Relaxed point defects in Cs3Ta2As4O12Cl (P21/m)

Each is one defect in a periodic cell, named by the atoms that it adds and removes. Nearby atoms may have rearranged, and its site needn't be the most stable one. Unless it was free, the lattice is the bulk crystal's, which may come from another functional.

Ge in place of one As atom (As15Cl4Cs12GeO48Ta8, charge -1), loosely relaxed in r2SCAN:
88
Lattice="8.0629 -5.5184 0.186 8.0629 5.5184 0.186 -3.1192 0 19.6703" pbc="T T T"
Cs 6.264 -4.135 0.969
Cs 6.305 1.384 0.981
O 0.734 0.032 1.895
O 8.807 -2.786 2.075
O 8.792 0.028 2.099
As 1.888 1.379 2.053
O 8.8 2.736 2.092
O 6.349 -1.373 2.226
O 6.347 4.145 2.224
As 9.941 1.381 2.277
As 4.589 -1.385 2.589
As 12.65 -1.371 2.773
Ta 8.041 -1.419 3.348
Ta 8.038 4.172 3.348
O 4.562 -2.735 3.691
O 4.569 0 3.662
O 4.567 2.778 3.68
O 2.167 1.381 3.783
O 12.624 -0.005 3.856
O 10.208 1.381 4.004
O 1.715 -1.385 4.133
O 9.779 -1.38 4.319
O 7.357 -2.744 4.48
O 7.333 0 4.498
O 7.333 2.73 4.468
O 7.355 5.475 4.506
Ta 3.836 1.382 4.83
Ta 11.922 1.382 5.057
As 7.293 1.377 5.56
Ge 7.344 -4.14 5.68
O 5.464 -4.147 5.929
As 1.927 -1.37 5.864
O 5.534 1.374 5.9
As 9.99 -1.388 6.05
O 3.064 -2.725 6.084
O 3.093 -0.025 6.056
O 11.153 -2.735 6.247
O 11.13 -0.036 6.267
Cs 5.641 -1.42 7.321
Cs 5.64 4.176 7.319
Cs 1.65 1.381 8.414
Cs 9.683 1.381 8.568
Cl 4.687 -4.14 9.97
Cl 4.73 1.378 9.987
Cl 8.334 -1.373 10.217
Cl 8.333 4.133 10.217
Cs 3.372 -1.381 11.426
Cs 11.435 -1.382 11.611
Cs 7.418 -4.135 12.474
Cs 7.42 1.383 12.482
O 1.849 0.026 13.788
O 1.852 2.735 13.784
O 9.915 0.026 13.982
As 2.998 1.38 13.969
O 9.918 2.735 13.978
O 7.466 -1.378 14.137
O 7.466 4.147 14.137
As 11.064 1.38 14.161
As 5.715 -1.38 14.47
As 5.715 4.145 14.47
Ta 1.099 -1.38 15.017
Ta 9.162 -1.383 15.203
O -2.405 0.003 15.36
O 5.656 0.004 15.535
O 5.656 -2.738 15.57
O 5.654 2.78 15.56
O 3.239 1.382 15.701
O 11.304 1.383 15.894
O 2.779 -1.38 16.053
O 10.842 -1.381 16.239
O 0.379 0.004 16.186
O 8.442 -2.78 16.356
O 8.44 0.002 16.37
O 8.441 2.74 16.354
Ta 4.938 -4.136 16.73
Ta 4.936 1.383 16.72
As 0.338 1.378 17.271
As 8.401 1.378 17.451
O 6.64 -4.145 17.787
As 3.044 -1.376 17.789
O 6.639 1.374 17.776
O 4.194 -2.731 17.941
O 4.204 -0.031 17.928
O 4.196 2.787 17.934
As 11.106 -1.38 17.975
O 12.264 -0.032 18.12
Cs 6.714 -1.368 19.214
Cs 6.712 4.124 19.214

Ge in place of one As atom (As15Cl4Cs12GeO48Ta8, charge +1), loosely relaxed in r2SCAN:
88
Lattice="8.0629 -5.5184 0.186 8.0629 5.5184 0.186 -3.1192 0 19.6703" pbc="T T T"
Cs 6.372 -4.105 0.712
Cs 6.295 1.354 0.881
O 9.069 2.723 2.02
O 8.94 -2.775 2.064
O 0.694 0.045 2.125
As 1.941 1.327 2.068
As 10.017 1.218 2.183
O 8.707 0.033 2.28
O 6.484 4.173 2.32
O 6.361 -1.476 2.365
As 4.622 -1.336 2.783
As 12.841 -1.155 2.928
Ta 8.21 3.943 3.325
Ta 8.076 -1.521 3.381
O 4.733 0.264 3.516
O 2.321 1.438 3.775
O 13.125 0.448 3.858
O 10.466 1.344 3.898
O 4.652 3.113 3.928
O 4.58 -2.402 4.195
O 1.777 -1.468 4.22
O 7.521 2.329 4.163
O 7.467 -3.142 4.32
O 9.756 -1.436 4.398
Ge 6.529 -4.555 4.7
O 7.298 -0.337 4.756
Ta 3.951 1.495 4.85
O 7.438 5.014 4.872
Ta 11.736 1.625 5.286
As 7.37 1.243 5.536
As 1.919 -1.15 5.937
O 5.641 1.418 5.888
O 5.43 -4.164 6.038
O 3.276 -0.023 5.961
As 10.012 -1.394 6.124
O 11.147 -0.01 6.199
O 11.162 -2.733 6.321
O 10.897 2.829 6.512
Cs 5.697 -1.431 7.595
Cs 5.643 4.161 7.687
Cs 1.595 1.425 8.48
Cs 9.473 1.34 8.772
Cl 4.579 -4.135 9.824
Cl 4.709 1.388 9.849
Cl 8.295 4.2 10.111
Cl 8.226 -1.449 10.184
Cs 3.318 -1.364 11.409
Cs 11.359 -1.383 11.621
Cs 7.339 -4.123 12.548
Cs 7.352 1.397 12.546
O 1.785 0.048 13.784
O 9.896 -2.77 13.946
As 2.959 1.379 13.948
O 9.892 2.75 13.92
O 9.853 0.043 13.959
O 7.435 -1.347 14.107
As 11.02 1.382 14.115
O 7.431 4.138 14.102
As 5.686 -1.321 14.439
As 5.683 4.161 14.442
Ta 1.064 -1.391 14.978
Ta 9.128 -1.381 15.172
O 5.65 -5.413 15.404
O 5.651 0.097 15.467
O 5.617 -2.646 15.576
O 5.618 2.895 15.647
O 3.218 1.403 15.679
O 11.27 1.4 15.847
O 2.755 -1.37 16.006
O 10.811 -1.381 16.21
O 0.327 -0.052 16.204
O 8.411 -2.817 16.282
O 8.422 2.7 16.293
O 8.397 -0.045 16.403
Ta 4.913 -4.105 16.648
Ta 4.906 1.419 16.696
As 0.309 1.369 17.223
As 8.374 1.372 17.427
O 6.604 -4.137 17.74
As 3.015 -1.361 17.735
O 6.608 1.381 17.771
O 4.15 -2.729 17.906
As 11.08 -1.354 17.938
O 4.193 -0.029 17.89
O 12.283 -0.036 18.039
O 4.122 2.78 17.958
Cs 6.697 -1.391 19.018
Cs 6.718 4.146 19.014

Ge in place of one As atom (As15Cl4Cs12GeO48Ta8, atomic moments summing to 0.7 μB), loosely relaxed in r2SCAN:
88
Lattice="8.0629 -5.5184 0.186 8.0629 5.5184 0.186 -3.1192 0 19.6703" pbc="T T T"
Cs 6.341 -4.131 0.87
Cs 6.28 1.388 0.978
O 0.723 0.056 1.981
O 8.912 2.751 2.036
O 8.893 -2.773 2.072
O 8.805 0.055 2.131
As 1.935 1.36 2.074
As 10.013 1.363 2.194
O 6.414 -1.424 2.29
O 6.406 4.198 2.279
As 4.655 -1.435 2.658
As 12.71 -1.292 2.831
Ta 8.13 -1.407 3.332
Ta 8.119 4.084 3.321
O 4.643 0.062 3.566
O 4.617 2.794 3.648
O 2.213 1.38 3.802
O 4.651 -2.66 3.906
O 10.344 1.39 3.922
O 12.739 0.013 3.999
O 1.767 -1.417 4.126
O 9.855 -1.373 4.303
O 7.437 2.563 4.318
O 7.477 -2.841 4.446
O 7.403 -0.117 4.605
O 7.393 5.272 4.682
Ta 3.913 1.392 4.803
Ta 11.892 1.395 5.104
Ge 7.181 -4.218 5.496
As 7.35 1.344 5.563
As 1.962 -1.333 5.863
O 5.601 1.372 5.875
As 10.026 -1.419 6.044
O 3.195 -0.053 5.994
O 3.164 2.792 6.034
O 5.485 -4.145 6.059
O 11.092 -0.011 6.295
O 11.063 2.76 6.32
Cs 5.586 -1.383 7.54
Cs 5.568 4.122 7.566
Cs 1.577 1.381 8.366
Cs 9.602 1.377 8.63
Cl 4.616 1.388 9.85
Cl 4.628 -4.129 9.935
Cl 8.259 -1.416 10.131
Cl 8.259 4.171 10.136
Cs 3.286 -1.353 11.422
Cs 11.347 -1.382 11.607
Cs 7.365 -4.123 12.506
Cs 7.371 1.398 12.542
O 1.796 0.046 13.803
O 9.9 -2.766 13.946
O 9.861 0.047 13.998
As 2.966 1.384 13.959
O 9.898 2.749 13.969
O 7.437 -1.359 14.129
As 11.034 1.384 14.15
O 7.437 4.151 14.131
As 5.684 -1.343 14.457
As 5.684 4.172 14.458
Ta 1.068 -1.381 15.015
Ta 9.133 -1.388 15.196
O 5.646 -5.437 15.47
O 5.644 0.078 15.479
O 5.619 -2.661 15.603
O 5.616 2.86 15.612
O 3.212 1.4 15.691
O 11.275 1.4 15.882
O 2.751 -1.372 16.047
O 10.815 -1.381 16.229
O 0.335 -0.035 16.225
O 8.418 -2.816 16.307
O 8.42 2.703 16.314
O 8.401 -0.039 16.409
Ta 4.912 -4.107 16.7
Ta 4.907 1.411 16.708
As 0.313 1.377 17.26
As 8.376 1.372 17.447
O 6.61 -4.133 17.772
As 3.017 -1.359 17.78
O 6.61 1.383 17.773
O 4.15 -2.729 17.944
O 4.199 -0.029 17.903
As 11.08 -1.362 17.962
O 4.142 2.784 17.952
O 12.269 -0.034 18.078
Cs 6.7 -1.375 19.125
Cs 6.704 4.149 19.119
